Relaxed structures from a DFT study of a Si dangling bond (backed by three O) near the interface of SiO2 on Si0.5Ge0.5(001) strained to Si

They can include metastable forms and reference structures, such as a clean host or a free molecule. Learned potentials proposed many of the starting structures, and made any amorphous part.

A reaction's end (ClGe44H6O69Si89, net moment 1 μB), relaxed in r2SCAN:
209
Lattice="10.8886 0 0 0 10.8886 0 0.5626 0.159 30.5215" pbc="T T T"
O 2.87 8.167 0.133
O 8.389 2.676 0.246
Si 4.407 4.159 0.64
Si 1.695 7.096 0.591
Si 3.943 9.327 0.625
Si 1.332 1.252 0.715
Si 9.157 9.111 0.74
Si 7.29 1.552 0.754
Si 9.459 3.79 0.835
Si 7.513 7.359 0.757
Si 2.802 5.401 1.871
Ge 5.629 8.235 1.941
Si 8.324 5.504 1.993
Ge 0.149 8.242 1.973
Si 2.821 10.883 2.008
Ge 5.735 2.81 2.052
Si 8.287 10.828 2.108
Ge 0.11 2.638 2.18
Ge 4.212 6.77 3.307
Ge 4.229 1.397 3.361
Si 1.538 4.088 3.4
Ge 9.721 6.798 3.432
Si 1.5 9.562 3.438
Si 7.034 4.168 3.476
Si 6.889 9.56 3.481
Ge 9.623 1.269 3.56
Si 2.886 8.181 4.747
Si 2.897 2.771 4.792
Ge 5.564 5.44 4.833
Si 8.313 8.199 4.796
Si 8.33 2.77 4.86
Ge 0.178 5.402 4.857
Ge 0.151 10.817 4.933
Ge 5.542 10.904 4.872
Ge 1.557 1.389 6.229
Si 4.203 4.09 6.241
Ge 1.577 6.822 6.219
Ge 6.981 6.831 6.226
Si 4.165 9.517 6.222
Ge 6.971 1.4 6.253
Si 9.672 4.072 6.264
Si 9.619 9.49 6.277
Si 2.877 5.428 7.648
Si 8.307 5.413 7.625
Ge 0.157 8.174 7.647
Ge 5.585 8.219 7.639
Si 2.847 10.858 7.632
Si 8.297 10.871 7.65
Ge 0.169 2.748 7.673
Ge 5.592 2.778 7.663
Ge 4.188 1.362 9.022
Ge 9.656 6.77 9.038
Ge 9.642 1.353 9.072
Si 1.556 4.087 9.062
Si 6.991 4.101 9.067
Ge 4.212 6.814 9.066
Si 1.518 9.533 9.053
Si 6.956 9.554 9.06
Si 8.307 8.174 10.402
Si 2.895 2.749 10.454
Si 8.313 2.759 10.479
Ge 5.61 5.423 10.48
Ge 11.04 5.386 10.462
Si 2.861 8.213 10.459
Ge 11.032 10.847 10.486
Ge 5.558 10.896 10.456
Si 9.603 9.483 11.826
Ge 1.569 1.362 11.863
Ge 6.921 1.407 11.883
Si 4.228 4.076 11.877
Si 9.67 4.07 11.893
Ge 1.546 6.784 11.854
Ge 7.014 6.82 11.878
Si 4.177 9.575 11.866
Ge 10.964 8.118 13.221
Ge 5.593 8.249 13.211
Si 8.225 10.807 13.182
Ge 11.076 2.73 13.276
Si 2.915 5.416 13.265
Si 8.348 5.419 13.296
Si 2.871 10.892 13.332
Ge 5.568 2.798 13.382
Ge 9.611 1.247 14.512
Ge 4.275 6.852 14.635
Si 1.464 9.445 14.565
Si 1.598 4.078 14.667
Si 6.924 9.541 14.684
Ge 4.18 1.399 14.833
Si 7.028 4.149 14.753
Ge 9.649 6.779 14.774
Si 10.94 10.719 15.872
Si 8.384 2.659 15.976
Si 2.808 8.169 15.977
Ge 11.134 5.383 16.11
Ge 5.822 5.709 16.131
Si 8.274 8.236 16.096
Si 3.029 2.994 16.232
Ge 5.626 10.89 16.187
O 1.088 0.89 16.574
Si 10.088 3.601 17.265
Si 7.325 1.166 17.431
Si 4.24 4.601 17.371
Si 1.836 6.582 17.409
Si 3.985 9.605 17.365
Si 9.449 9.751 17.388
Si 0.815 1.991 17.733
O 2.307 2.648 17.724
Ge 6.952 7.178 17.788
O 3.075 5.635 17.921
O 8.421 10.928 17.927
H 3.071 10.556 18.057
H 9.651 3.993 18.617
O 6.821 2.009 18.736
O 5.025 3.974 18.653
O 1.123 7.21 18.732
O 10.007 8.961 18.718
Si 5.342 8.549 18.894
O 0.356 1.169 19.052
Si 6.331 3.4 19.404
O 7.554 4.476 19.45
O 9.61 6.412 19.484
Si 10.651 7.667 19.467
Si 8.027 6.028 19.672
O 5.951 9.832 19.745
O 4.737 7.523 20.033
Si 10.943 1.207 20.637
O 5.856 3.089 20.901
O 9.349 1.139 20.983
O 11.061 8.127 20.964
O 0.672 2.588 21.172
Si 5.658 10.384 21.247
O 4.667 0.766 21.311
O 7.764 6.339 21.26
O 0.728 10.761 21.284
O 3.263 2.941 21.516
Si 4.557 7.65 21.642
Si 4.723 2.323 21.753
O 1.603 4.949 21.886
Si 10.96 9.423 21.928
O 7.06 10.863 21.867
O 3.031 7.261 22.007
Si 8.615 0.238 22.127
Si 1.788 3.33 22.064
O 4.952 9.169 22.066
O 9.381 9.701 22.186
O 5.506 6.624 22.444
Si 7.008 6.09 22.679
Si 2.333 6.05 22.819
O 7.006 4.526 23.122
O 5.208 2.52 23.289
O 0.811 9.133 23.331
O 8.76 0.989 23.544
O 1.519 2.821 23.571
O 3.48 5.224 23.61
O 1.337 6.643 23.938
O 7.641 6.943 23.903
Si 6.218 3.494 24.104
H 1.99 3.209 24.315
Si 0.641 7.997 24.465
O 9.982 7.686 24.689
Si 8.12 1.22 25.001
O 7.213 2.558 24.961
Si 3.94 5.12 25.145
O 5.37 4.383 25.161
Si 8.56 7.187 25.209
O 7.243 10.796 25.42
O 2.785 4.202 25.823
O 4.05 6.586 25.806
O 1.269 8.472 25.868
Cl 2.917 10.924 25.866
O 9.348 1.482 26.017
O 8.724 5.792 26.031
O 7.974 8.344 26.191
O 5.477 8.824 26.181
Si 6.913 9.555 26.418
H 9.896 9.907 26.538
O 0.776 2.73 26.677
Si 4.571 7.675 26.886
Si 2.104 9.376 26.905
Si 2.061 3.593 27.131
Si 10.182 2.257 27.155
O 9.371 3.618 27.531
Si 8.982 5.196 27.516
O 3.282 8.44 27.516
O 3.133 2.658 27.89
O 5.309 4.178 27.926
O 6.927 10.181 27.919
O 5.417 6.857 28.008
O 1.654 4.829 28.08
O 1.159 9.968 28.066
O 5.408 1.475 28.249
O 10.196 6.052 28.2
O 10.387 1.19 28.366
O 7.617 5.38 28.356
Si 4.599 2.844 28.534
Si 6.03 5.476 28.602
Si 6.177 0.248 28.991
Si 0.6 5.561 29.057
Si 11.058 10.775 29.07
O 9.955 9.749 29.681
O 1.409 6.759 29.785
H 7.771 7.29 29.849
O 5.114 10.232 29.819
O 7.269 0.929 29.965
O 4.477 3.135 30.125
O 10.941 4.483 30.121
O 5.749 5.42 30.206
H 2.472 2.324 30.253
O 0.987 0.348 30.38

A reaction's end (ClGe44H5O69Si89), relaxed in r2SCAN:
208
Lattice="10.8886 0 0 0 10.8886 0 0.5626 0.159 30.5215" pbc="T T T"
O 2.865 8.163 0.129
O 8.384 2.673 0.244
Si 4.404 4.156 0.64
Si 1.691 7.093 0.588
Si 3.939 9.323 0.622
Si 1.333 1.246 0.712
Si 9.153 9.11 0.739
Si 7.285 1.55 0.754
Si 9.457 3.785 0.832
Si 7.512 7.356 0.754
Si 2.798 5.399 1.869
Ge 5.627 8.23 1.937
Si 8.323 5.5 1.99
Ge 0.146 8.24 1.969
Si 2.821 10.88 2.006
Ge 5.732 2.808 2.052
Si 8.282 10.826 2.108
Ge 0.106 2.631 2.176
Ge 4.209 6.768 3.304
Ge 4.227 1.393 3.36
Si 1.535 4.083 3.396
Ge 9.719 6.796 3.429
Si 1.498 9.559 3.435
Si 7.033 4.167 3.474
Si 6.885 9.556 3.478
Ge 9.62 1.266 3.559
Si 2.884 8.178 4.745
Si 2.894 2.768 4.79
Ge 5.562 5.438 4.831
Si 8.311 8.196 4.794
Si 8.328 2.768 4.859
Ge 0.176 5.399 4.853
Ge 0.149 10.814 4.931
Ge 5.54 10.901 4.87
Ge 1.554 1.387 6.227
Si 4.201 4.087 6.238
Ge 1.576 6.819 6.216
Ge 6.979 6.828 6.224
Si 4.163 9.514 6.221
Ge 6.969 1.397 6.25
Si 9.671 4.07 6.262
Si 9.617 9.487 6.274
Si 2.876 5.425 7.645
Si 8.305 5.411 7.623
Ge 0.155 8.171 7.644
Ge 5.583 8.217 7.637
Si 2.845 10.856 7.63
Si 8.296 10.869 7.647
Ge 0.167 2.746 7.671
Ge 5.59 2.776 7.66
Ge 4.186 1.36 9.019
Ge 9.655 6.768 9.035
Ge 9.641 1.351 9.07
Si 1.555 4.085 9.059
Si 6.99 4.098 9.064
Ge 4.211 6.812 9.064
Si 1.517 9.531 9.051
Si 6.955 9.552 9.058
Si 8.306 8.172 10.399
Si 2.894 2.748 10.451
Si 8.312 2.757 10.477
Ge 5.609 5.422 10.478
Ge 11.039 5.385 10.46
Si 2.861 8.211 10.457
Ge 11.031 10.845 10.483
Ge 5.557 10.894 10.453
Si 9.602 9.482 11.823
Ge 1.568 1.361 11.86
Ge 6.919 1.406 11.88
Si 4.228 4.075 11.873
Si 9.67 4.068 11.891
Ge 1.546 6.782 11.852
Ge 7.014 6.818 11.875
Si 4.176 9.573 11.864
Ge 10.964 8.118 13.218
Ge 5.593 8.247 13.209
Si 8.224 10.805 13.179
Ge 11.076 2.729 13.273
Si 2.915 5.415 13.262
Si 8.348 5.418 13.294
Si 2.871 10.891 13.329
Ge 5.568 2.798 13.38
Ge 9.61 1.246 14.508
Ge 4.276 6.85 14.632
Si 1.464 9.444 14.562
Si 1.599 4.077 14.664
Si 6.923 9.54 14.682
Ge 4.179 1.398 14.83
Si 7.028 4.149 14.751
Ge 9.649 6.778 14.772
Si 10.94 10.719 15.868
Si 8.385 2.658 15.972
Si 2.809 8.168 15.973
Ge 11.135 5.383 16.106
Ge 5.823 5.708 16.13
Si 8.274 8.235 16.094
Si 3.03 2.994 16.23
Ge 5.626 10.891 16.184
O 1.086 0.893 16.568
Si 10.087 3.602 17.261
Si 7.326 1.167 17.429
Si 4.241 4.6 17.371
Si 1.837 6.581 17.404
Si 3.984 9.607 17.36
Si 9.449 9.752 17.384
Si 0.814 1.992 17.729
O 2.307 2.647 17.721
Ge 6.952 7.179 17.788
O 3.076 5.634 17.919
O 8.421 10.929 17.924
H 3.068 10.558 18.051
H 9.65 3.993 18.613
O 6.824 2.013 18.733
O 5.025 3.975 18.655
O 1.124 7.21 18.726
O 10.008 8.962 18.714
Si 5.34 8.552 18.89
O 0.354 1.169 19.047
Si 6.334 3.402 19.404
O 7.554 4.48 19.453
O 9.611 6.412 19.48
Si 10.653 7.668 19.462
Si 8.028 6.032 19.674
O 5.95 9.834 19.741
O 4.734 7.525 20.027
Si 10.948 1.208 20.633
O 5.863 3.088 20.902
O 9.356 1.143 20.985
O 11.064 8.127 20.958
O 0.684 2.586 21.164
Si 5.663 10.382 21.245
O 4.675 0.765 21.316
O 7.772 6.344 21.265
O 0.735 10.761 21.275
O 3.273 2.94 21.526
Si 4.559 7.648 21.637
Si 4.734 2.322 21.759
O 1.61 4.947 21.882
Si 10.968 9.424 21.922
O 7.068 10.858 21.86
O 3.034 7.26 22.005
Si 8.621 0.239 22.127
Si 1.794 3.328 22.063
O 4.958 9.165 22.064
O 9.39 9.705 22.186
O 5.505 6.617 22.432
Si 7.009 6.097 22.681
Si 2.339 6.047 22.817
O 7.015 4.533 23.128
O 5.226 2.518 23.293
O 0.823 9.131 23.321
O 8.758 0.989 23.544
O 1.516 2.82 23.568
O 3.484 5.222 23.61
O 1.342 6.639 23.935
O 7.623 6.959 23.909
Si 6.229 3.499 24.109
H 1.985 3.21 24.313
Si 0.64 7.994 24.453
O 9.98 7.681 24.657
Si 8.12 1.218 25.003
O 7.231 2.57 24.968
Si 3.94 5.116 25.147
O 5.373 4.383 25.163
Si 8.56 7.204 25.204
O 7.224 10.805 25.416
O 2.786 4.193 25.82
O 4.044 6.581 25.811
O 1.25 8.472 25.861
Cl 2.907 10.922 25.853
O 9.35 1.447 26.026
O 8.719 5.809 26.029
O 8.006 8.379 26.184
O 5.487 8.811 26.182
Si 6.914 9.56 26.415
O 0.77 2.725 26.674
Si 4.564 7.675 26.887
Si 2.088 9.377 26.892
Si 2.055 3.588 27.128
Si 10.175 2.251 27.151
O 9.36 3.615 27.507
Si 8.973 5.195 27.507
O 3.272 8.447 27.504
O 3.123 2.654 27.895
O 5.295 4.179 27.926
O 6.924 10.186 27.916
O 5.404 6.857 28.016
O 1.122 9.969 28.035
O 1.646 4.829 28.07
O 5.4 1.475 28.248
O 10.187 6.045 28.202
O 7.607 5.376 28.346
O 10.38 1.197 28.375
Si 4.59 2.843 28.535
Si 6.021 5.475 28.602
Si 6.171 0.249 28.989
Si 0.595 5.555 29.054
Si 11.053 10.777 29.067
O 9.949 9.754 29.682
O 1.404 6.752 29.784
H 7.772 7.285 29.846
O 5.109 10.229 29.815
O 7.261 0.928 29.966
O 4.473 3.133 30.126
O 10.941 4.473 30.116
O 5.75 5.415 30.206
H 2.47 2.326 30.256
O 1.003 0.336 30.367

A reaction's end (ClGe44H6O69Si89, net moment 1 μB), relaxed in HSE06:
209
Lattice="10.8886 0 0 0 10.8886 0 0.5626 0.159 30.5215" pbc="T T T"
O 2.867 8.138 0.163
O 8.374 2.653 0.28
Si 4.401 4.148 0.648
Si 1.694 7.066 0.607
Si 3.937 9.298 0.648
Si 1.319 1.206 0.714
Si 7.279 1.528 0.783
Si 7.504 7.333 0.795
Si 9.129 9.097 0.782
Si 9.445 3.767 0.857
Si 2.807 5.39 1.892
Si 8.314 5.478 2.02
Ge 0.138 8.217 1.978
Ge 5.621 8.213 1.967
Si 2.803 10.85 2.02
Ge 5.715 2.787 2.064
Si 8.27 10.812 2.146
Ge 0.113 2.613 2.18
Ge 4.205 6.755 3.33
Ge 4.21 1.373 3.369
Si 1.538 4.068 3.404
Ge 9.713 6.78 3.445
Si 1.489 9.533 3.45
Si 7.019 4.146 3.489
Si 6.874 9.541 3.506
Ge 9.622 1.257 3.574
Si 2.888 2.754 4.8
Ge 5.557 5.422 4.847
Si 2.876 8.164 4.761
Si 8.306 8.182 4.806
Si 8.322 2.756 4.867
Ge 0.175 5.382 4.86
Ge 0.144 10.796 4.941
Ge 5.525 10.889 4.884
Ge 1.549 1.372 6.234
Si 4.192 4.073 6.247
Ge 1.57 6.802 6.226
Ge 6.975 6.814 6.234
Si 4.151 9.502 6.232
Ge 6.963 1.384 6.256
Si 9.664 4.058 6.267
Si 9.608 9.475 6.283
Si 8.303 5.399 7.627
Ge 0.149 8.16 7.647
Ge 5.577 8.206 7.641
Si 2.839 10.844 7.637
Ge 0.16 2.735 7.672
Ge 5.586 2.766 7.663
Si 2.872 5.411 7.652
Si 8.289 10.857 7.651
Ge 4.181 1.351 9.02
Ge 9.65 6.759 9.037
Ge 9.633 1.342 9.071
Si 1.549 4.073 9.06
Si 6.987 4.089 9.064
Ge 4.204 6.803 9.067
Si 1.51 9.52 9.052
Si 6.95 9.542 9.059
Si 2.89 2.74 10.448
Si 8.301 8.165 10.395
Si 8.306 2.751 10.475
Ge 5.607 5.414 10.474
Ge 11.037 5.378 10.456
Si 2.854 8.205 10.455
Ge 11.025 10.837 10.479
Ge 5.555 10.888 10.451
Ge 1.542 6.776 11.85
Si 9.596 9.476 11.816
Ge 1.565 1.352 11.853
Ge 6.915 1.401 11.879
Si 4.223 4.067 11.866
Si 9.663 4.064 11.882
Ge 7.009 6.813 11.869
Si 4.168 9.571 11.855
Ge 10.959 8.115 13.21
Ge 5.586 8.246 13.194
Si 8.222 10.798 13.17
Ge 11.072 2.726 13.257
Si 2.916 5.408 13.252
Si 8.344 5.413 13.282
Si 2.868 10.885 13.322
Ge 5.56 2.793 13.373
Ge 9.609 1.245 14.493
Si 1.594 4.072 14.645
Ge 4.271 6.851 14.618
Si 1.463 9.443 14.553
Si 7.023 4.148 14.735
Si 6.914 9.538 14.666
Ge 4.171 1.392 14.823
Ge 9.64 6.777 14.758
Si 8.379 2.658 15.948
Si 10.938 10.72 15.853
Si 2.807 8.166 15.962
Ge 11.134 5.383 16.078
Ge 5.824 5.715 16.11
Si 8.26 8.235 16.074
Si 3.016 2.991 16.212
Ge 5.62 10.884 16.174
O 1.08 0.877 16.575
Si 10.084 3.604 17.227
Si 4.234 4.601 17.336
Si 7.325 1.168 17.405
Si 1.835 6.576 17.383
Si 3.983 9.597 17.355
Si 9.439 9.751 17.352
Si 0.804 1.997 17.711
O 2.295 2.65 17.699
Ge 6.949 7.181 17.774
O 3.074 5.632 17.893
O 8.419 10.931 17.893
H 3.069 10.548 18.043
O 5.034 3.973 18.607
H 9.647 4.008 18.574
O 6.83 2.022 18.706
O 1.117 7.206 18.698
O 10.005 8.954 18.669
Si 5.344 8.554 18.889
O 11.219 1.206 19.039
Si 6.343 3.417 19.359
O 7.563 4.488 19.412
Si 10.655 7.678 19.434
O 9.612 6.426 19.476
Si 8.033 6.036 19.655
O 5.95 9.85 19.717
O 4.769 7.539 20.049
Si 10.946 1.255 20.627
O 5.86 3.13 20.859
O 11.079 8.168 20.913
O 9.362 1.205 21.008
O 0.697 2.637 21.128
O 7.766 6.328 21.243
Si 5.668 10.416 21.21
O 4.676 0.8 21.263
O 0.727 10.804 21.259
O 3.273 2.972 21.532
Si 4.736 2.354 21.7
Si 4.591 7.688 21.655
O 7.066 10.912 21.819
O 1.633 4.996 21.868
Si 10.959 9.457 21.881
Si 1.789 3.378 22.046
O 3.071 7.292 22.021
O 4.969 9.216 22.05
Si 8.619 0.262 22.108
O 9.375 9.723 22.11
O 5.552 6.692 22.477
Si 7.044 6.121 22.682
Si 2.349 6.089 22.821
O 7.006 4.559 23.134
O 5.254 2.52 23.238
O 0.786 9.168 23.288
O 1.467 2.877 23.538
O 8.751 0.943 23.556
O 3.476 5.253 23.626
O 1.335 6.694 23.91
O 7.735 6.954 23.883
Si 6.238 3.505 24.094
H 4.346 1.338 24.29
H 1.939 3.215 24.302
Si 0.671 8.06 24.453
O 10.029 7.749 24.77
O 7.223 2.551 24.933
Si 8.111 1.197 25.007
Cl 3.628 0.611 25.088
O 5.34 4.331 25.15
Si 3.928 5.106 25.158
Si 8.598 7.22 25.225
O 7.208 10.8 25.441
O 2.76 4.2 25.825
O 4.081 6.553 25.837
O 1.377 8.579 25.792
O 9.338 1.447 26.022
O 8.744 5.821 26.043
O 7.963 8.37 26.18
O 5.452 8.812 26.242
Si 6.886 9.555 26.437
O 0.784 2.672 26.676
Si 4.561 7.641 26.934
Si 2.127 9.389 26.979
Si 10.18 2.226 27.15
Si 2.056 3.555 27.128
O 9.39 3.607 27.496
Si 8.998 5.185 27.511
O 3.252 8.349 27.579
O 3.142 2.636 27.878
O 5.33 4.146 27.942
O 6.918 10.18 27.937
O 5.431 6.822 28.036
O 1.631 4.767 28.095
O 1.036 9.856 28.094
O 10.207 6.029 28.212
O 5.396 1.457 28.304
O 10.366 1.161 28.363
O 7.633 5.351 28.352
Si 4.592 2.831 28.551
Si 6.05 5.443 28.616
Si 6.171 0.227 29.024
Si 0.599 5.521 29.073
Si 11.004 10.741 29.09
O 9.879 9.761 29.732
O 1.426 6.699 29.807
O 5.117 10.202 29.849
H 7.774 7.259 29.886
O 7.26 0.9 30.002
O 4.428 3.154 30.13
O 10.914 4.465 30.139
H 2.486 2.252 30.249
O 5.779 5.382 30.219
O 0.962 0.316 30.38

A reaction's end (ClGe44H6O69Si89, net moment 1 μB), relaxed in HSE06:
209
Lattice="10.8886 0 0 0 10.8886 0 0.5626 0.159 30.5215" pbc="T T T"
O 2.873 8.152 0.153
O 8.381 2.669 0.269
Si 4.41 4.162 0.65
Si 1.7 7.083 0.606
Si 3.944 9.312 0.642
Si 1.339 1.222 0.715
Si 7.286 1.543 0.77
Si 7.521 7.348 0.782
Si 9.157 9.108 0.76
Si 9.454 3.778 0.851
Si 2.81 5.4 1.887
Si 8.325 5.491 2.013
Ge 0.149 8.231 1.983
Ge 5.633 8.222 1.954
Si 2.815 10.86 2.022
Ge 5.727 2.8 2.062
Si 8.283 10.821 2.122
Ge 0.117 2.619 2.177
Ge 4.214 6.765 3.322
Ge 4.223 1.384 3.367
Si 1.544 4.075 3.399
Ge 9.722 6.789 3.443
Si 7.031 4.158 3.486
Si 1.499 9.546 3.453
Si 6.889 9.55 3.491
Ge 9.626 1.262 3.566
Si 2.895 2.763 4.796
Ge 5.564 5.431 4.842
Si 2.886 8.172 4.758
Si 8.313 8.191 4.801
Si 8.33 2.763 4.863
Ge 0.183 5.388 4.858
Ge 0.149 10.806 4.94
Ge 5.539 10.896 4.876
Ge 1.556 1.381 6.232
Si 4.2 4.081 6.244
Ge 1.579 6.809 6.223
Ge 6.982 6.822 6.23
Si 4.163 9.509 6.227
Ge 6.972 1.391 6.254
Si 9.672 4.064 6.265
Si 9.615 9.481 6.281
Si 8.309 5.404 7.623
Ge 0.156 8.164 7.644
Ge 5.584 8.212 7.639
Si 2.847 10.85 7.632
Ge 0.167 2.741 7.672
Ge 5.592 2.771 7.661
Si 2.878 5.417 7.651
Si 8.296 10.862 7.65
Ge 4.187 1.356 9.019
Ge 9.656 6.763 9.035
Si 1.518 9.524 9.048
Ge 9.64 1.346 9.071
Si 1.556 4.078 9.06
Si 6.993 4.093 9.062
Ge 4.211 6.807 9.065
Si 6.957 9.547 9.058
Si 2.894 2.743 10.448
Si 8.306 8.168 10.395
Si 8.31 2.753 10.474
Ge 5.612 5.416 10.473
Ge 11.041 5.381 10.457
Si 2.859 8.208 10.454
Ge 11.032 10.839 10.478
Ge 5.559 10.89 10.451
Si 9.601 9.477 11.816
Ge 1.569 1.354 11.854
Ge 6.92 1.402 11.879
Si 4.227 4.07 11.865
Si 9.667 4.065 11.882
Ge 1.546 6.779 11.85
Ge 7.014 6.814 11.87
Si 4.172 9.572 11.855
Ge 10.962 8.117 13.212
Ge 5.588 8.245 13.196
Si 8.226 10.797 13.171
Ge 11.073 2.725 13.259
Si 2.919 5.409 13.252
Si 8.347 5.413 13.284
Si 2.871 10.885 13.323
Ge 5.563 2.793 13.373
Ge 9.612 1.243 14.498
Si 1.597 4.071 14.644
Ge 4.273 6.849 14.622
Si 1.466 9.443 14.557
Si 7.025 4.146 14.736
Si 6.918 9.536 14.668
Ge 4.174 1.392 14.824
Ge 9.643 6.777 14.759
Si 10.938 10.715 15.859
Si 8.379 2.655 15.952
Si 2.809 8.165 15.966
Ge 11.136 5.38 16.078
Ge 5.824 5.708 16.113
Si 8.259 8.228 16.078
Si 3.017 2.99 16.214
Ge 5.625 10.884 16.173
O 1.077 0.872 16.586
Si 10.083 3.603 17.229
Si 4.234 4.595 17.344
Si 7.325 1.166 17.413
Si 1.835 6.572 17.385
Si 3.989 9.598 17.356
Si 9.437 9.744 17.357
Si 0.803 1.996 17.718
O 2.293 2.649 17.699
Ge 6.949 7.168 17.778
O 3.074 5.629 17.894
O 8.421 10.928 17.896
H 3.075 10.549 18.045
O 5.031 3.967 18.615
H 9.642 4.01 18.574
O 6.825 2.014 18.713
O 1.111 7.196 18.701
O 10.001 8.944 18.674
Si 5.345 8.544 18.886
O 11.223 1.212 19.052
Si 6.33 3.402 19.378
O 7.554 4.474 19.429
Si 10.646 7.663 19.436
O 9.605 6.411 19.477
Si 8.026 6.021 19.667
O 5.965 9.825 19.725
O 4.747 7.528 20.033
Si 10.939 1.233 20.637
O 5.845 3.111 20.873
O 11.064 8.143 20.921
O 9.352 1.171 21.005
O 0.681 2.602 21.177
Si 5.669 10.393 21.216
O 4.689 0.782 21.251
O 7.767 6.318 21.256
O 0.718 10.773 21.253
O 3.265 2.937 21.534
Si 4.573 7.668 21.64
Si 4.731 2.326 21.732
O 7.065 10.873 21.842
O 1.629 4.962 21.879
Si 10.953 9.433 21.887
O 3.053 7.271 22.008
O 4.954 9.193 22.045
Si 8.616 0.242 22.12
Si 1.794 3.344 22.069
O 9.376 9.705 22.14
O 5.531 6.664 22.452
Si 7.021 6.1 22.683
Si 2.347 6.064 22.816
O 6.991 4.542 23.136
H 2.817 0.271 23.159
O 5.238 2.501 23.259
O 0.794 9.14 23.291
O 8.755 0.948 23.556
O 1.499 2.86 23.576
O 3.484 5.244 23.622
O 1.337 6.663 23.915
O 7.677 6.945 23.9
Si 6.217 3.483 24.096
H 1.96 3.251 24.321
Si 0.648 8.02 24.439
O 10 7.708 24.708
O 7.227 2.556 24.944
Si 8.116 1.208 25.006
O 5.343 4.333 25.16
Si 3.935 5.107 25.154
Si 8.577 7.208 25.215
O 7.221 10.806 25.444
O 2.761 4.211 25.825
O 4.077 6.561 25.827
O 1.304 8.521 25.814
O 9.347 1.461 26.02
O 8.736 5.818 26.044
Cl 2.975 10.949 25.989
O 7.99 8.376 26.182
O 5.48 8.806 26.214
Si 6.907 9.557 26.433
O 0.776 2.716 26.691
Si 4.57 7.657 26.908
Si 2.103 9.37 26.915
Si 2.054 3.59 27.137
Si 10.177 2.246 27.153
O 9.372 3.615 27.512
Si 8.988 5.195 27.516
O 3.263 8.407 27.519
O 3.141 2.673 27.89
O 5.33 4.168 27.942
O 6.914 10.183 27.934
O 5.411 6.844 28.036
O 1.1 9.926 28.042
O 1.642 4.814 28.093
O 10.2 6.04 28.214
O 5.398 1.474 28.287
O 10.376 1.172 28.359
O 7.624 5.382 28.355
Si 4.599 2.85 28.55
Si 6.041 5.468 28.617
Si 6.17 0.244 29.013
Si 0.598 5.547 29.074
Si 11.046 10.76 29.067
O 9.945 9.751 29.704
O 1.415 6.732 29.807
O 5.116 10.225 29.843
H 7.789 7.27 29.875
O 7.263 0.919 29.986
O 4.454 3.159 30.132
O 10.928 4.479 30.137
O 5.772 5.408 30.22
H 2.513 2.288 30.273
O 1.008 0.333 30.351
